Relaxed point defects in KBeP (P63/mmc)

Each is one defect in a periodic cell, named by the atoms that it adds and removes. Nearby atoms may have rearranged, and its site needn't be the most stable one. Unless it was free, the lattice is the bulk crystal's, which may come from another functional.

K in place of one P atom (Be18K19P17, charge +4), relaxed in r2SCAN:
54
Lattice="0 0 10.2948 11.2194 0 0 5.6097 9.7163 0" pbc="T T T"
Be 2.738 0.589 2.553
Be 8.488 0.592 2.551
Be 5.61 1.055 2.556
K 11.219 2.065 2.585
P 3.808 2.23 2.56
P 7.42 2.23 2.555
Be 3.794 4.35 2.555
Be 7.425 4.349 2.554
Be 11.22 5.252 2.552
P 5.612 5.408 2.555
P 9.263 5.422 2.555
P 13.179 5.424 2.558
Be 5.608 7.498 2.554
Be 9.375 7.572 2.555
Be 13.063 7.571 2.556
P 7.448 8.569 2.556
P 14.991 8.571 2.557
P 11.223 8.651 2.555
K 5.612 3.251 5.217
K 3.751 6.475 5.213
K 7.473 6.475 5.21
K 1.972 3.303 5.286
K 9.25 3.303 5.284
K 11.221 6.54 5.304
K 5.612 9.586 5.297
K 9.403 9.686 5.312
K 13.04 9.688 5.31
P 1.867 1.079 7.701
P 5.61 1.087 7.701
P 9.352 1.079 7.701
Be 3.752 2.171 7.704
Be 7.474 2.171 7.703
Be 11.222 2.168 7.7
P 3.75 4.322 7.708
P 7.469 4.321 7.707
P 11.219 4.317 7.703
Be 5.613 5.404 7.706
Be 9.342 5.41 7.703
Be 13.102 5.41 7.705
P 5.609 7.542 7.708
P 9.342 7.551 7.701
P 13.096 7.551 7.703
Be 7.483 8.632 7.704
Be 11.222 8.644 7.703
Be 14.96 8.632 7.704
K 1.954 3.291 10.129
K 9.265 3.291 10.131
K 11.216 6.54 10.098
K 5.61 9.607 10.114
K 9.4 9.686 10.091
K 13.036 9.688 10.092
K 5.61 3.246 10.187
K 3.746 6.476 10.191
K 7.473 6.475 10.191

K in place of one P atom (Be18K19P17, charge -2), relaxed in r2SCAN:
54
Lattice="0 0 10.2948 11.2194 0 0 5.6097 9.7163 0" pbc="T T T"
K 14.94 6.471 0.007
Be 3.494 0.119 2.548
Be 9.089 1.024 2.494
P 3.85 2.176 2.521
Be 13.051 7.575 2.544
P 7.464 8.571 2.548
Be 5.646 1.151 2.551
K 12.11 1.702 2.613
P 7.448 2.219 2.561
Be 3.701 4.338 2.568
Be 7.388 4.361 2.552
Be 11.103 4.588 2.594
P 5.53 5.403 2.565
P 9.232 5.442 2.561
P 13.016 5.405 2.55
Be 5.54 7.543 2.574
Be 9.285 7.541 2.553
P 11.113 8.714 2.566
P 14.901 8.656 2.565
K 7.441 0.043 5.12
K 5.602 3.261 5.124
K 9.264 3.318 5.137
K 7.422 6.484 5.129
K 11.16 6.514 5.125
K 14.894 6.481 5.106
K 13.142 3.353 5.24
K 16.724 9.629 5.239
K 3.672 0.01 5.373
P 1.813 1.111 7.704
P 5.588 1.103 7.682
P 9.304 1.1 7.712
Be 3.713 2.203 7.702
Be 7.451 2.191 7.701
Be 11.167 2.203 7.692
P 3.716 4.341 7.712
P 7.443 4.342 7.697
P 11.185 4.358 7.707
Be 5.579 5.421 7.705
Be 9.317 5.426 7.714
Be 13.044 5.44 7.706
P 5.558 7.564 7.706
P 9.309 7.565 7.703
P 13.046 7.572 7.701
Be 7.43 8.646 7.729
Be 11.193 8.652 7.675
Be 14.897 8.657 7.707
K 3.742 0.031 10.025
K 13.103 3.342 10.183
K 16.749 9.647 10.192
K 7.422 0.014 10.259
K 5.623 3.264 10.271
K 9.268 3.318 10.27
K 7.435 6.497 10.283
K 11.174 6.527 10.284

K in place of one P atom (Be18K19P17, charge +3, atomic moments summing to 0.5 μB), loosely relaxed in r2SCAN:
54
Lattice="0 0 10.2948 11.2194 0 0 5.6097 9.7163 0" pbc="T T T"
Be 8.366 0.569 2.558
Be 2.715 0.673 2.555
Be 5.621 1.123 2.556
K 11.099 1.654 2.553
P 3.829 2.285 2.557
P 7.422 2.282 2.555
Be 3.76 4.426 2.556
Be 7.483 4.431 2.557
Be 11.232 4.749 2.557
P 5.623 5.451 2.558
P 9.331 5.492 2.559
P 13.133 5.482 2.554
Be 5.616 7.546 2.557
Be 9.391 7.615 2.557
Be 13.062 7.592 2.556
P 7.469 8.621 2.554
P 14.971 8.596 2.559
P 11.239 8.717 2.556
K 1.936 3.305 5.207
K 5.614 3.273 5.201
K 9.292 3.315 5.227
K 7.494 6.482 5.193
K 11.225 6.499 5.205
K 14.954 6.476 5.193
K 5.619 9.6 5.324
K 9.416 9.702 5.292
K 13.038 9.693 5.319
P 1.868 1.08 7.703
P 5.613 1.097 7.704
P 9.358 1.079 7.705
Be 3.744 2.175 7.703
Be 7.485 2.18 7.705
Be 11.226 2.182 7.705
P 3.747 4.319 7.702
P 7.474 4.325 7.705
P 11.224 4.324 7.702
Be 5.612 5.404 7.703
Be 9.353 5.405 7.704
Be 13.098 5.403 7.703
P 5.614 7.543 7.704
P 9.358 7.546 7.704
P 13.086 7.546 7.705
Be 7.501 8.63 7.704
Be 11.222 8.643 7.704
Be 14.953 8.626 7.705
K 5.616 9.599 10.086
K 9.41 9.698 10.113
K 13.033 9.697 10.09
K 1.931 3.302 10.194
K 5.612 3.275 10.206
K 9.296 3.317 10.18
K 7.493 6.481 10.216
K 11.223 6.497 10.199
K 14.953 6.476 10.214

K in place of one P atom (Be18K19P17, charge +1, atomic moments summing to 0.4 μB), loosely relaxed in r2SCAN:
54
Lattice="0 0 10.2948 11.2194 0 0 5.6097 9.7163 0" pbc="T T T"
K 10.395 1.717 2.539
Be 7.758 0.151 2.579
Be 2.158 1.036 2.597
Be 5.585 1.162 2.577
P 3.8 2.231 2.571
P 7.392 2.186 2.582
Be 3.828 4.365 2.573
Be 7.532 4.377 2.574
Be 11.338 4.595 2.56
P 5.689 5.434 2.568
P 9.414 5.425 2.583
P 13.197 5.433 2.569
Be 5.706 7.547 2.575
Be 13.162 7.514 2.574
Be 9.393 7.567 2.576
P 14.97 8.57 2.58
P 7.543 8.675 2.569
P 11.35 8.712 2.578
K 3.773 0.033 5.174
K 1.954 3.29 5.152
K 5.611 3.286 5.171
K 3.777 6.468 5.172
K 7.522 6.5 5.18
K 11.273 6.484 5.172
K 5.69 9.664 5.249
K 9.342 3.325 5.255
K 7.506 0.013 5.399
P 1.914 1.094 7.719
P 5.625 1.103 7.724
P 9.395 1.111 7.732
Be 3.767 2.196 7.721
Be 7.497 2.206 7.725
Be 11.276 2.19 7.722
P 3.766 4.34 7.72
P 7.508 4.348 7.716
P 11.251 4.334 7.716
Be 5.636 5.411 7.719
Be 9.396 5.439 7.716
Be 13.119 5.415 7.719
P 5.65 7.553 7.718
P 9.382 7.579 7.723
P 13.134 7.563 7.722
Be 11.243 8.649 7.725
Be 15.015 8.649 7.722
Be 7.525 8.661 7.718
K 7.502 0.012 10.051
K 9.335 3.353 10.18
K 5.704 9.648 10.185
K 3.77 0.039 10.276
K 1.962 3.293 10.285
K 5.615 3.287 10.271
K 3.78 6.466 10.267
K 7.527 6.5 10.262
K 11.274 6.478 10.268

Be in place of one P atom (Be19K18P17, charge +1), loosely relaxed in r2SCAN:
54
Lattice="0 0 10.2948 11.2194 0 0 5.6097 9.7163 0" pbc="T T T"
K 9.356 3.211 0.001
Be 2.043 1.084 2.436
P 3.805 2.172 2.546
P 9.307 5.403 2.54
Be 5.61 1.067 2.573
Be 11.211 1.743 2.588
P 7.424 2.162 2.601
Be 3.788 4.308 2.566
Be 7.438 4.297 2.578
Be 11.228 4.688 2.566
P 5.618 5.417 2.572
P 13.139 5.407 2.602
Be 5.602 7.561 2.572
Be 9.37 7.592 2.574
Be 13.077 7.579 2.569
P 11.224 8.632 2.573
P 14.958 8.642 2.566
P 7.468 8.651 2.581
Be 9.185 1.061 2.723
K 1.865 3.214 5.144
K 3.74 0.016 5.155
K 7.466 0 5.195
K 5.609 3.238 5.181
K 9.323 3.25 5.168
K 3.746 6.482 5.18
K 7.483 6.476 5.176
K 11.22 6.516 5.215
K 5.591 9.661 5.208
P 1.871 1.075 7.705
P 5.609 1.08 7.721
P 9.351 1.078 7.74
Be 3.741 2.167 7.71
Be 7.484 2.164 7.731
Be 11.224 2.164 7.72
P 3.74 4.316 7.704
P 7.483 4.313 7.734
P 11.219 4.313 7.719
Be 5.615 5.4 7.721
Be 9.351 5.404 7.726
Be 13.093 5.401 7.712
P 5.609 7.549 7.723
P 9.35 7.558 7.714
P 13.093 7.556 7.726
Be 7.485 8.641 7.713
Be 14.96 8.643 7.731
Be 11.225 8.651 7.72
K 3.755 0.002 10.245
K 11.222 6.518 10.222
K 5.623 9.674 10.241
K 7.482 0.014 10.291
K 5.616 3.238 10.26
K 1.902 3.255 10.27
K 3.741 6.476 10.263
K 7.478 6.483 10.262

Be in place of one P atom (Be19K18P17, charge +3), relaxed in r2SCAN:
54
Lattice="0 0 10.2948 11.2194 0 0 5.6097 9.7163 0" pbc="T T T"
Be 11.212 0.009 2.574
Be 2.007 1.003 2.574
Be 9.228 1.014 2.573
Be 5.608 1.101 2.573
P 3.72 2.178 2.573
P 7.504 2.174 2.573
Be 3.766 4.311 2.573
Be 7.446 4.306 2.573
Be 11.218 4.957 2.573
P 5.61 5.389 2.573
P 9.276 5.452 2.573
P 13.162 5.457 2.573
Be 5.607 7.478 2.573
Be 9.432 7.561 2.574
Be 13.011 7.562 2.573
P 7.448 8.641 2.574
P 14.993 8.644 2.573
P 11.224 8.682 2.573
K 3.761 0.03 5.231
K 7.459 0.032 5.229
K 5.608 3.247 5.212
K 9.367 3.271 5.19
K 13.077 3.266 5.191
K 3.746 6.477 5.232
K 7.478 6.48 5.229
K 11.223 6.556 5.293
K 0.014 0.003 5.445
P 1.876 1.113 7.721
P 5.61 1.108 7.721
P 9.34 1.114 7.72
Be 3.745 2.192 7.721
Be 7.478 2.197 7.721
Be 11.221 2.217 7.721
P 3.737 4.332 7.72
P 7.481 4.336 7.721
P 11.221 4.35 7.72
Be 5.61 5.412 7.721
Be 9.344 5.425 7.72
Be 13.101 5.427 7.721
P 5.611 7.559 7.721
P 9.349 7.581 7.719
P 13.091 7.584 7.722
Be 7.502 8.658 7.721
Be 11.222 8.683 7.721
Be 14.946 8.658 7.721
K 0.01 0.002 9.997
K 11.216 6.555 10.148
K 3.758 0.028 10.211
K 7.457 0.033 10.212
K 5.605 3.247 10.229
K 9.364 3.273 10.249
K 3.742 6.474 10.21
K 7.475 6.482 10.212
K 13.073 3.265 10.252

Be in place of one P atom (Be19K18P17, charge +2, atomic moments summing to 0.4 μB), loosely relaxed in r2SCAN:
54
Lattice="0 0 10.2948 11.2194 0 0 5.6097 9.7163 0" pbc="T T T"
Be 11.221 0.103 2.572
Be 1.935 1.061 2.575
Be 5.607 1.108 2.573
Be 9.285 1.063 2.572
P 3.714 2.188 2.572
P 7.507 2.186 2.574
Be 3.764 4.316 2.573
Be 7.449 4.314 2.574
Be 11.222 4.931 2.573
P 5.61 5.4 2.573
P 9.28 5.456 2.574
P 13.165 5.466 2.572
Be 5.611 7.506 2.574
Be 9.395 7.592 2.574
Be 13.047 7.597 2.572
P 7.444 8.653 2.572
P 11.222 8.682 2.573
P 15.003 8.659 2.575
K 3.734 0.034 5.194
K 7.487 0.034 5.195
K 5.61 3.246 5.195
K 9.378 3.243 5.171
K 13.063 3.245 5.171
K 3.745 6.474 5.207
K 7.478 6.471 5.207
K 11.218 6.57 5.267
K 5.613 9.673 5.446
P 1.882 1.097 7.722
P 5.605 1.101 7.721
P 9.344 1.105 7.72
Be 3.741 2.188 7.722
Be 7.48 2.179 7.72
Be 11.227 2.203 7.721
P 3.738 4.329 7.721
P 7.485 4.319 7.72
P 11.214 4.341 7.721
Be 5.617 5.4 7.721
Be 9.343 5.421 7.721
Be 13.096 5.414 7.72
P 5.605 7.542 7.72
P 9.354 7.578 7.722
P 13.09 7.57 7.72
Be 7.501 8.643 7.721
Be 14.94 8.65 7.72
Be 11.226 8.68 7.721
K 5.61 9.672 9.995
K 3.734 0.034 10.249
K 7.487 0.036 10.246
K 5.61 3.246 10.247
K 3.744 6.473 10.234
K 7.478 6.472 10.235
K 11.219 6.57 10.174
K 9.374 3.244 10.269
K 13.059 3.244 10.272

Be in place of one K atom (Be19K17P18, charge +1), relaxed in r2SCAN:
54
Lattice="0 0 10.2948 11.2194 0 0 5.6097 9.7163 0" pbc="T T T"
Be 16.807 9.706 2.193
Be 5.593 1.06 2.53
Be 3.716 4.304 2.53
Be 7.459 4.307 2.53
Be 11.2 4.356 2.508
P 5.589 5.379 2.548
P 9.331 5.383 2.519
P 13.073 5.386 2.519
Be 9.385 7.504 2.507
Be 13.005 7.506 2.505
P 11.198 8.635 2.516
Be 1.917 1.097 2.56
Be 9.264 1.092 2.559
P 11.2 2.099 2.556
P 3.739 2.158 2.552
P 7.45 2.162 2.55
Be 5.589 7.482 2.557
P 7.425 8.65 2.561
P 14.976 8.646 2.559
K 5.599 3.225 5.164
K 9.329 3.246 5.177
K 13.076 3.245 5.179
K 7.478 6.445 5.174
K 14.928 6.446 5.175
K 11.205 6.464 5.183
K 9.357 9.697 5.18
K 13.049 9.698 5.178
K 16.812 9.7 5.302
P 1.854 1.062 7.643
P 9.327 1.062 7.642
P 5.589 7.533 7.642
P 5.591 1.062 7.705
Be 3.718 2.144 7.682
Be 7.469 2.145 7.683
Be 11.203 2.13 7.701
P 3.723 4.298 7.709
P 7.46 4.298 7.711
P 11.201 4.296 7.703
Be 5.594 5.393 7.683
Be 9.331 5.386 7.714
Be 13.077 5.386 7.713
P 9.326 7.54 7.699
P 13.073 7.539 7.698
Be 7.444 8.634 7.699
Be 11.202 8.628 7.71
Be 14.96 8.636 7.701
K 7.558 0 10.194
K 1.812 3.127 10.198
K 9.368 3.127 10.199
K 5.592 3.223 10.224
K 3.781 6.545 10.197
K 7.4 6.545 10.2
K 11.202 6.464 10.186
K 9.23 9.713 10.196

P in place of one Be atom (Be35K36P37, charge +1), relaxed in r2SCAN:
108
Lattice="-9.3495 -9.7163 0 1.8699 -9.7163 -10.2948 1.8699 -9.7163 10.2948" pbc="T T T"
K 1.87 -9.716 -10.289
Be -5.608 -18.352 -7.729
P -7.478 -17.272 -7.727
P -3.74 -17.271 -7.724
Be -3.74 -15.112 -7.723
P -1.871 -14.031 -7.72
Be -1.87 -11.874 -7.729
Be 1.869 -11.873 -7.72
P 0.001 -10.793 -7.723
K -5.613 -22.672 -5.16
K -7.478 -19.407 -5.179
K -3.705 -19.447 -5.207
K -5.623 -16.199 -5.177
K -1.866 -16.185 -5.165
K -3.734 -12.953 -5.171
K 0.008 -12.955 -5.164
K -1.904 -9.734 -5.208
K 0.018 -6.483 -5.175
P -5.56 -18.367 -2.677
P -7.475 -15.058 -2.673
P -0.044 -8.656 -2.677
P -5.61 -24.829 -2.57
Be -3.752 -23.742 -2.573
P -3.753 -21.567 -2.579
Be -5.637 -20.542 -2.577
Be -1.879 -20.505 -2.576
P -1.89 -18.35 -2.579
P 1.867 -18.359 -2.567
Be -0.005 -17.268 -2.572
Be -3.711 -17.218 -2.578
P -3.719 -15.095 -2.551
P 0.002 -15.111 -2.571
Be -5.554 -14.032 -2.577
Be -1.842 -14.017 -2.568
Be 1.873 -14.047 -2.564
P -5.615 -11.887 -2.579
P -1.855 -11.852 -2.578
Be -7.476 -10.798 -2.575
Be -3.731 -10.801 -2.579
Be 0.033 -10.827 -2.578
P -3.722 -8.644 -2.579
Be -1.893 -7.512 -2.577
Be -0.048 -4.321 -2.575
P 1.872 -11.883 -2.548
P -1.883 -5.39 -2.546
P -7.477 -17.267 -2.147
K -3.742 -25.909 0.005
K -5.604 -22.681 0.02
K -1.877 -22.666 0.007
K -3.736 -19.427 0.026
K -0.002 -19.428 0.006
K -1.857 -16.186 0.025
K 1.871 -16.196 0.01
K 0.002 -12.962 0.026
K -7.478 -12.945 0.031
K -3.729 -12.943 0.024
K -5.609 -9.712 0.007
K -1.871 -9.713 0.031
K -3.754 -6.47 0.02
K -1.879 -3.225 0.019
K -5.589 -16.177 0.079
K 1.869 -9.731 0.079
K -0.016 -6.464 0.08
Be -5.609 -24.829 2.571
P -3.739 -23.75 2.573
Be -3.739 -21.591 2.569
P -5.609 -20.509 2.572
P -1.872 -20.511 2.561
Be -1.87 -18.35 2.572
Be 1.87 -18.351 2.569
Be -5.609 -18.35 2.593
P -7.478 -17.271 2.61
P -3.737 -17.271 2.583
P 0.001 -17.271 2.575
Be -7.479 -15.113 2.595
Be -3.737 -15.11 2.586
Be 0.001 -15.113 2.579
P -5.608 -14.031 2.583
P -1.869 -14.031 2.581
P 1.87 -14.035 2.577
Be -5.609 -11.874 2.57
Be -1.869 -11.874 2.579
Be 1.868 -11.876 2.58
P -7.48 -10.795 2.571
P -3.738 -10.794 2.564
P 0 -10.794 2.584
Be -3.739 -8.634 2.571
Be 0.001 -8.634 2.596
P -1.87 -7.555 2.583
Be -1.872 -5.394 2.581
P 0.001 -4.316 2.582
K -5.608 -22.63 5.092
K -3.741 -19.427 5.137
K -1.873 -16.182 5.136
K -0.008 -12.954 5.137
K -3.744 -12.949 5.141
K -1.869 -9.714 5.143
K -5.608 -16.19 5.153
K 1.869 -9.716 5.151
K -0.001 -6.478 5.153
P -5.601 -18.356 7.725
Be -7.479 -17.274 7.725
Be -3.733 -17.264 7.722
P -3.746 -15.105 7.724
Be -1.889 -14.022 7.73
P -1.878 -11.87 7.722
P 1.882 -11.893 7.718
Be -0.005 -10.804 7.723

One K vacancy (Be36K35P36, charge -1), relaxed in r2SCAN:
107
Lattice="-9.3495 -9.7163 0 1.8699 -9.7163 -10.2948 1.8699 -9.7163 10.2948" pbc="T T T"
Be -5.633 -18.368 -7.682
P -3.746 -17.279 -7.724
Be -3.739 -15.122 -7.73
P -1.867 -14.034 -7.726
Be -1.856 -11.872 -7.699
Be 1.868 -11.848 -7.685
P -5.612 -20.513 -7.625
P -7.479 -17.276 -7.627
P 0 -10.796 -7.625
K -1.864 -16.197 -5.153
K -5.613 -22.687 -5.13
K -3.73 -19.422 -5.131
K -5.594 -16.19 -5.132
K -3.737 -12.954 -5.149
K 0.007 -12.972 -5.133
K -1.88 -9.71 -5.131
K 1.87 -9.718 -5.103
K -0.015 -6.47 -5.133
P -5.611 -24.84 -2.568
Be -3.743 -23.759 -2.562
P -3.736 -21.594 -2.565
Be -5.605 -20.514 -2.553
Be -1.861 -20.511 -2.562
P -1.862 -18.353 -2.567
P -5.606 -18.35 -2.552
Be -7.478 -17.264 -2.556
Be -3.733 -17.271 -2.561
Be 0.015 -17.282 -2.599
P -7.482 -15.102 -2.566
P -3.735 -15.109 -2.57
P 0.006 -15.121 -2.568
Be -5.612 -14.025 -2.566
Be -1.863 -14.035 -2.567
Be 1.874 -14.043 -2.557
P -5.617 -11.869 -2.575
P -1.872 -11.874 -2.565
P 1.872 -11.878 -2.554
Be -7.505 -10.781 -2.616
Be -3.749 -10.792 -2.563
Be -0.001 -10.796 -2.554
P -3.748 -8.634 -2.564
P -0.001 -8.631 -2.554
Be -1.876 -7.552 -2.561
P -1.875 -5.39 -2.567
Be -0.004 -4.301 -2.597
K -3.82 -26.06 -0.001
K -5.6 -22.705 0.001
K -1.858 -22.684 0
K -3.712 -19.434 -0.002
K 0.18 -19.438 -0.002
K 1.959 -16.347 0.001
K -5.617 -16.164 -0.001
K -1.849 -16.207 -0.005
K 0.006 -12.985 -0.002
K -3.762 -12.942 0.002
K -7.569 -12.803 -0.004
K -5.791 -9.711 -0.002
K -1.9 -9.715 -0.001
K 1.869 -9.716 -0.001
K -3.753 -6.465 -0.004
K -0.01 -6.443 -0.004
K -1.791 -3.09 -0.001
P -0.004 -10.8 2.55
Be -5.606 -24.848 2.594
P -3.735 -23.759 2.563
Be -3.734 -21.597 2.558
P -5.609 -20.518 2.551
P -1.863 -20.515 2.561
Be -5.61 -18.354 2.551
Be -1.861 -18.356 2.56
Be 1.894 -18.368 2.614
P -7.482 -17.271 2.551
P -3.739 -17.275 2.562
P 0.007 -17.28 2.572
Be -7.485 -15.106 2.554
Be -3.747 -15.114 2.564
Be 0.001 -15.123 2.562
P -5.617 -14.029 2.564
P -1.876 -14.039 2.567
P 1.871 -14.047 2.563
Be -5.626 -11.868 2.596
Be -1.878 -11.878 2.558
Be 1.868 -11.885 2.553
P -3.749 -10.796 2.564
Be -3.749 -8.638 2.559
Be -0.005 -8.635 2.551
P -1.874 -7.555 2.562
Be -1.868 -5.39 2.559
P -0.001 -4.309 2.566
K -5.597 -22.678 5.13
K -3.731 -19.439 5.128
K -5.618 -16.178 5.13
K -1.874 -16.195 5.146
K -0.017 -12.959 5.129
K -1.881 -9.727 5.128
K 1.868 -9.715 5.101
K 0.002 -6.462 5.127
K -3.747 -12.952 5.15
P -5.61 -18.353 7.623
P 1.868 -11.873 7.624
P 0.001 -8.637 7.623
Be -7.479 -17.301 7.682
Be -3.755 -17.276 7.696
P -3.744 -15.114 7.723
Be -1.871 -14.027 7.727
P -1.865 -11.87 7.721
Be 0.023 -10.781 7.679
